Relaxed surfaces of ZnMg4Cd2Li14Si7Te28 (I-4)

Miller indices refer to the conventional cell with roughly a = 6.4 Å, c = 83.3 Å. A slab's termination, or an adsorbate's site, needn't be the most stable one. Unless it was free, the lattice is the bulk crystal's, which may come from another functional.

A (107) slab (4 Cd, 28 Li, 8 Mg, 14 Si, 56 Te and 2 Zn atoms), relaxed in r2SCAN with the first 42 atoms held:
112
Lattice="6.4286 0 0 -3.2143 47.3343 0 0 0 24.9615" pbc="T T F"
Te 1.69 5.89 10.638
Te 4.937 12.647 10.663
Te 1.721 19.428 10.67
Te -1.493 26.208 10.681
Te 1.716 32.989 10.684
Te -1.501 39.826 10.74
Te 1.771 46.351 10.669
Cd 3.214 3.662 11.47
Mg 0 10.436 11.477
Mg 3.214 17.222 11.49
Mg 0 24 11.499
Mg 3.214 30.787 11.512
Cd 0 37.561 11.518
Zn 3.214 44.278 11.494
Te 1.453 1.521 12.019
Te 4.654 8.365 12.061
Te 1.445 15.146 12.065
Te 4.658 21.926 12.076
Te 1.447 28.707 12.083
Te -1.791 35.46 12.116
Te 1.503 42.333 12.084
Li 0 46.78 12.846
Li 0 6.298 12.895
Li 3.214 13.068 12.899
Li 0 19.847 12.908
Li 3.214 26.627 12.918
Li 0 33.396 12.922
Li 3.214 40.249 12.971
Te -1.771 44.724 13.68
Te 4.738 4.187 13.79
Te 1.492 10.967 13.773
Te 4.708 17.746 13.785
Te 1.493 24.526 13.794
Te -1.716 31.302 13.808
Te 1.501 38.151 13.84
Li 0 2.083 14.271
Li 3.214 8.921 14.312
Li 0 15.692 14.317
Li 3.214 22.474 14.328
Li 0 29.246 14.333
Li 0 42.751 14.322
Li 3.214 36.084 14.374
Te 1.132 0.428 7.827
Te 4.305 7.15 7.865
Te 1.109 13.943 7.874
Te 4.321 20.721 7.884
Te 1.107 27.507 7.894
Te -2.084 34.317 7.916
Te 1.138 41.295 7.947
Li -0.14 8.851 7.994
Li 2.994 15.746 8.044
Li -0.211 22.512 8.049
Li 3.008 29.296 8.062
Li -0.363 36.248 8.306
Li 2.647 2.487 8.405
Li 2.372 43.48 8.843
Li 2.938 12.275 8.942
Li -0.365 5.471 9
Li -0.295 19.051 8.971
Li 2.918 25.836 8.983
Li -0.273 32.624 8.957
Li 2.912 39.562 9.002
Li -0.331 46.14 9.028
Te 5.053 2.993 9.373
Te 1.832 9.835 9.425
Te 5.049 16.605 9.44
Te 1.834 23.387 9.449
Te 1.893 36.999 9.441
Te -1.377 30.177 9.463
Te -1.476 43.748 9.54
Si 0.038 0.96 9.998
Si 3.244 7.798 10.044
Si 0.036 14.566 10.054
Si 3.249 21.348 10.064
Si 0.032 28.132 10.073
Si 3.238 34.918 10.078
Si -0.002 41.74 10.108
Te 1.788 47.205 14.932
Te 1.786 6.704 14.984
Te 4.995 13.475 15.001
Te 1.782 20.255 15.009
Te -1.436 27.035 15.019
Te 1.813 33.823 14.995
Te -1.485 40.629 15.1
Si 3.179 45.196 15.717
Si 3.185 4.7 15.762
Si -0.023 11.477 15.775
Si 3.19 18.255 15.785
Si -0.026 25.035 15.794
Si 3.185 31.808 15.798
Si -0.032 38.637 15.826
Te 1.583 2.868 16.376
Te 4.845 9.61 16.386
Te 1.629 16.389 16.394
Te 4.844 23.168 16.405
Te 1.619 29.956 16.422
Te 1.649 43.329 16.411
Cd 2.787 0.373 16.531
Te -1.588 36.795 16.504
Zn 2.798 41.003 16.498
Mg -0.38 7.156 16.608
Mg 2.834 13.934 16.625
Mg -0.381 20.71 16.632
Mg 2.827 27.496 16.638
Cd -0.4 34.278 16.608
Te 1.417 39.231 17.739
Te -1.878 45.695 17.701
Te 4.519 5.228 17.763
Te 1.297 12.016 17.783
Te 4.508 18.797 17.793
Te 1.292 25.582 17.802
Te -1.924 32.332 17.813

A (001) slab (2 Cd, 14 Li, 4 Mg, 7 Si, 28 Te and 1 Zn atoms), relaxed in r2SCAN with the first 46 atoms held:
56
Lattice="6.4286 0 0 0 6.4286 0 0 0 55.9668" pbc="T T F"
Te 4.985 1.711 11.6
Te 1.444 4.718 11.6
Zn 0 0 13.031
Li 3.214 3.214 13.031
Te 1.711 1.444 14.462
Te 4.718 4.985 14.462
Si 3.214 0 15.893
Li 0 3.214 15.874
Te 4.715 1.453 17.307
Te 1.714 4.976 17.307
Li 0 0 18.872
Cd 3.214 3.214 18.93
Te 1.423 1.69 20.494
Te 5.006 4.738 20.494
Li 3.214 0 21.926
Si 0 3.214 21.915
Te 4.93 1.775 23.348
Te 1.498 4.654 23.348
Mg 0 0 24.893
Li 3.214 3.214 24.908
Te 1.768 1.492 26.451
Te 4.661 4.937 26.451
Si 3.214 0 27.883
Li 0 3.214 27.884
Te 4.707 1.445 29.316
Te 1.722 4.984 29.316
Li 0 0 30.867
Mg 3.214 3.214 30.869
Te 1.444 1.721 32.421
Te 4.985 4.708 32.421
Li 3.214 0 33.853
Si 0 3.214 33.853
Te 4.935 1.77 35.286
Te 1.494 4.658 35.286
Mg 0 0 36.837
Li 3.214 3.214 36.839
Te 1.769 1.493 38.39
Te 4.659 4.936 38.39
Si 3.214 0 39.823
Li 0 3.214 39.822
Te 4.706 1.447 41.255
Te 1.723 4.982 41.255
Li 0 0 42.799
Mg 3.214 3.214 42.814
Te 1.439 1.716 44.358
Te 4.989 4.713 44.358
Te 1.569 1.922 8.654
Te 4.859 4.507 8.654
Li 0 0 9.78
Li 3.214 0 10.048
Si 0 3.214 10.068
Li 3.214 0 45.778
Si 0 3.214 45.822
Cd 0 0 47.203
Te 4.71 2.003 47.33
Te 1.718 4.426 47.33

A (105) slab (4 Cd, 28 Li, 8 Mg, 14 Si, 56 Te and 2 Zn atoms), relaxed in r2SCAN with the first 71 atoms held:
112
Lattice="6.4286 0 0 -3.2143 44.6382 0 0 0 30.6014" pbc="T T F"
Li 3.214 0.665 11.67
Te 1.524 40.54 11.752
Te 4.984 5.315 11.865
Si 3.214 10.168 11.892
Te 4.936 15.037 11.875
Mg 3.214 19.684 12.119
Te 4.637 24.397 12.126
Li 3.214 29.256 12.368
Te -1.771 33.784 12.504
Li 3.214 38.514 12.496
Si 0 3.441 12.741
Te 1.721 8.311 12.724
Te -1.439 43.23 12.71
Mg 0 12.951 12.966
Te 1.447 17.694 12.95
Li 0 22.452 13.188
Li 0 31.908 13.392
Te 1.501 27.284 13.495
Te 1.762 36.438 13.531
Te 4.937 1.584 13.575
Si 0 41.354 13.591
Mg 3.214 6.227 13.817
Te 4.658 10.966 13.801
Li 3.214 15.736 14.041
Te 4.713 20.486 14.332
Li 3.214 25.302 14.287
Si 3.214 34.579 14.422
Te -1.524 39.516 14.407
Te -1.503 29.936 14.528
Te 1.445 4.24 14.65
Mg 3.214 44.132 14.664
Li 0 9.01 14.891
Li 0 18.513 15.113
Te 1.493 13.763 15.176
Te 1.791 23.179 15.28
Te 1.771 32.702 15.309
Si 0 28.08 15.36
Cd 0 37.411 15.515
Te 1.439 42.151 15.505
Li 3.214 2.284 15.74
Te 4.708 7.036 16.027
Li 3.214 11.796 15.966
Te 4.982 16.453 16.164
Si 3.214 21.305 16.19
Te -1.501 26.238 16.206
Te -1.762 35.357 16.331
Zn 3.214 30.751 16.39
Li 3.214 40.207 16.594
Li 0 5.067 16.815
Te 1.492 0.311 16.874
Te 1.77 9.727 17.012
Si 0 14.58 17.04
Te 1.716 19.45 17.017
Te 1.503 28.896 17.222
Cd 0 24.09 17.265
Li 0 33.403 17.414
Te 1.524 38.226 17.75
Li 0 42.988 17.668
Te 4.984 3 17.862
Si 3.214 7.853 17.89
Te 4.936 12.723 17.873
Mg 3.214 17.37 18.117
Te 4.637 22.082 18.124
Li 3.214 26.941 18.365
Te -1.771 31.47 18.502
Li 3.214 36.2 18.493
Si 0 1.126 18.739
Te 1.721 5.997 18.721
Te -1.439 40.916 18.707
Te 1.447 15.379 18.948
Mg 0 10.637 18.964
Te 0.996 29.131 7.357
Li 3.495 29.778 8.027
Te 4.422 22.989 8.134
Li -0.531 25.286 8.245
Te -1.504 32.107 8.523
Te 1.118 16.018 8.949
Li 2.944 17.909 8.891
Te 1.932 25.76 9.334
Si -0.037 30.182 9.303
Li -0.332 21.354 9.412
Li -0.163 10.968 9.709
Te 4.297 9.256 9.816
Li 2.927 14.477 10.215
Te 5.056 18.86 10.174
Si 3.163 23.717 10.157
Te -1.67 28.468 10.232
Li 3.024 4.185 10.533
Te 1.127 2.427 10.715
Zn 3.519 32.366 10.664
Te 1.819 12.111 11.007
Si 0.019 16.889 11.022
Te 1.736 21.784 11.03
Li -0.356 7.707 11.141
Li 3.202 42.334 11.071
Cd -0.024 26.425 11.246
Te 1.397 31.056 11.252
Mg 2.852 3.615 19.428
Li 0.293 29.989 19.351
Te 1.719 34.008 19.623
Si 0.024 39.056 19.636
Te 1.632 44.001 19.621
Te 4.565 8.707 19.832
Mg 2.807 41.617 20.215
Si 3.224 32.111 20.487
Te -1.704 37.405 20.513
Te 1.289 1.844 20.727
Cd -0.541 35.037 21
Te 2.052 30.108 21.389
Te 1.338 39.773 21.596
Li 0.493 32.214 21.763
Te -1.938 33.064 22.448

A (1 1 14) slab (6 Cd, 42 Li, 12 Mg, 21 Si, 84 Te and 3 Zn atoms), relaxed in r2SCAN with the first 84 atoms held:
168
Lattice="9.0915 0 0 0 52.4099 0 0 0 25.1888" pbc="T T F"
Te 2.239 33.841 10.583
Te 2.231 41.408 10.63
Te 2.239 48.909 10.641
Te 2.238 4.003 10.654
Te 2.241 11.506 10.667
Te 2.201 18.995 10.676
Te 2.315 26.549 10.727
Te 4.741 0.249 10.848
Te 4.735 30.062 10.842
Te 8.902 30.113 10.775
Te 4.735 37.684 10.802
Te 4.741 45.153 10.838
Te 8.896 0.206 10.904
Te 8.896 7.711 10.915
Te 4.741 7.751 10.862
Te 8.896 15.207 10.933
Te 4.741 15.258 10.866
Te 4.73 22.814 10.928
Te 6.852 33.616 10.876
Te 8.903 37.598 10.916
Te 6.86 41.17 10.941
Te 8.896 45.115 10.889
Te 6.854 3.765 10.965
Te 6.85 11.269 10.977
Te 6.89 18.766 10.976
Te 8.907 22.772 10.982
Te 6.776 26.319 11.027
Te 6.852 48.672 10.952
Li 2.273 1.366 11.746
Si 6.819 1.366 11.746
Li 0 27.571 11.746
Zn 4.546 27.571 11.746
Li 2.273 31.21 11.666
Si 6.819 31.225 11.677
Li 0 34.972 11.68
Cd 4.546 35.018 11.715
Li 2.273 38.779 11.728
Si 6.819 38.77 11.721
Li 0 42.528 11.732
Mg 4.546 42.516 11.723
Li 2.273 46.273 11.733
Si 6.819 46.272 11.733
Li 0 50.023 11.739
Mg 4.546 50.025 11.74
Li 0 5.118 11.752
Mg 4.546 5.117 11.751
Li 2.273 8.869 11.758
Si 6.819 8.869 11.758
Li 0 12.614 11.759
Mg 4.546 12.626 11.768
Li 2.273 16.363 11.763
Si 6.819 16.372 11.77
Cd 4.546 20.124 11.776
Li 0 20.17 11.811
Li 2.273 23.932 11.825
Si 6.819 23.916 11.814
Te 6.785 31.081 14.195
Te 6.777 38.648 14.242
Te 6.784 1.243 14.266
Te 6.787 8.746 14.279
Te 6.747 16.235 14.288
Te 6.861 23.789 14.339
Te 6.785 46.149 14.253
Te 4.357 27.353 14.387
Te 0.189 34.924 14.414
Te 0.196 4.991 14.474
Te 4.35 4.951 14.527
Te 4.35 12.447 14.545
Te 0.196 12.498 14.478
Te 0.185 20.054 14.54
Te 0.189 27.302 14.454
Te 2.307 30.857 14.488
Te 4.357 34.838 14.528
Te 0.195 42.393 14.45
Te 4.351 42.355 14.501
Te 0.196 49.899 14.46
Te 4.35 49.856 14.516
Te 2.308 1.005 14.577
Te 2.305 8.509 14.589
Te 2.344 16.006 14.588
Te 4.361 20.013 14.594
Te 2.231 23.559 14.639
Te 2.315 38.41 14.553
Te 2.307 45.912 14.564
Te 4.289 3.204 7.026
Te 4.288 10.731 7.036
Te 0.332 32.879 6.991
Te 4.34 40.523 7.026
Te 4.287 48.072 7.019
Te 0.195 3.254 7.092
Te 0.193 10.78 7.106
Te 4.287 18.245 7.055
Te 0.191 18.308 7.125
Te 4.352 25.804 7.06
Te 2.46 36.18 7.133
Te 0.273 40.503 7.066
Te 0.199 48.122 7.081
Te 2.33 6.64 7.244
Te 2.376 21.677 7.248
Te 0.258 25.91 7.182
Te 2.311 43.947 7.181
Te 2.326 51.516 7.221
Te 2.326 14.165 7.268
Te 2.362 29.257 7.353
Si 2.643 33.701 7.958
Si 2.31 4.253 8.114
Si 2.309 11.777 8.128
Si 2.312 19.306 8.138
Li 4.293 38.008 8.073
Si 2.351 41.572 8.092
Si 2.31 49.131 8.101
Li 4.27 0.754 8.178
Li 6.723 3.75 8.21
Li 4.274 8.286 8.197
Li 6.721 11.279 8.219
Li 4.283 15.802 8.204
Li 6.715 18.848 8.213
Si 2.406 26.853 8.2
Cd 0.743 38.05 8.243
Li 6.793 41.001 8.198
Li 4.255 45.608 8.152
Li 6.723 48.617 8.199
Mg 0.582 0.872 8.337
Li 4.279 23.382 8.272
Li 6.754 26.411 8.283
Mg 0.586 45.731 8.31
Mg 0.58 8.402 8.355
Mg 0.589 15.942 8.384
Cd 0.605 23.47 8.391
Zn 0.538 30.745 8.369
Li 4.031 31.318 8.395
Li 8.918 34.397 9.048
Cd 0.081 32.269 14.824
Cd 0.082 17.376 14.87
Mg 0.082 39.767 14.924
Mg 0.082 47.277 14.942
Mg 0.081 2.368 14.953
Li 6.813 6.075 15.023
Mg 0.081 9.875 14.966
Li 6.827 28.42 14.992
Li 6.807 35.981 15.008
Li 6.812 43.479 14.997
Li 6.812 50.983 15.01
Li 6.816 13.569 15.059
Li 4.451 17.435 15.326
Li 4.496 24.853 15.322
Li 4.439 32.248 15.29
Li 4.442 39.806 15.345
Li 4.444 47.3 15.342
Li 4.445 2.395 15.355
Li 4.447 9.887 15.367
Si 2.262 21.195 15.442
Zn 0.052 24.74 15.456
Si 2.272 28.433 15.505
Si 2.279 6.095 15.599
Si 2.276 13.588 15.613
Si 2.28 35.993 15.561
Si 2.28 43.499 15.573
Si 2.279 51.002 15.586
Li 7.264 21.493 15.768
Te 8.724 23.116 17.656
Te 2.479 28.274 17.845
Te 2.297 6 17.946
Te 1.884 21.536 17.928
Te 2.308 35.9 17.907
Te 2.3 43.399 17.92
Te 2.294 50.904 17.933
Te 2.289 13.502 17.96
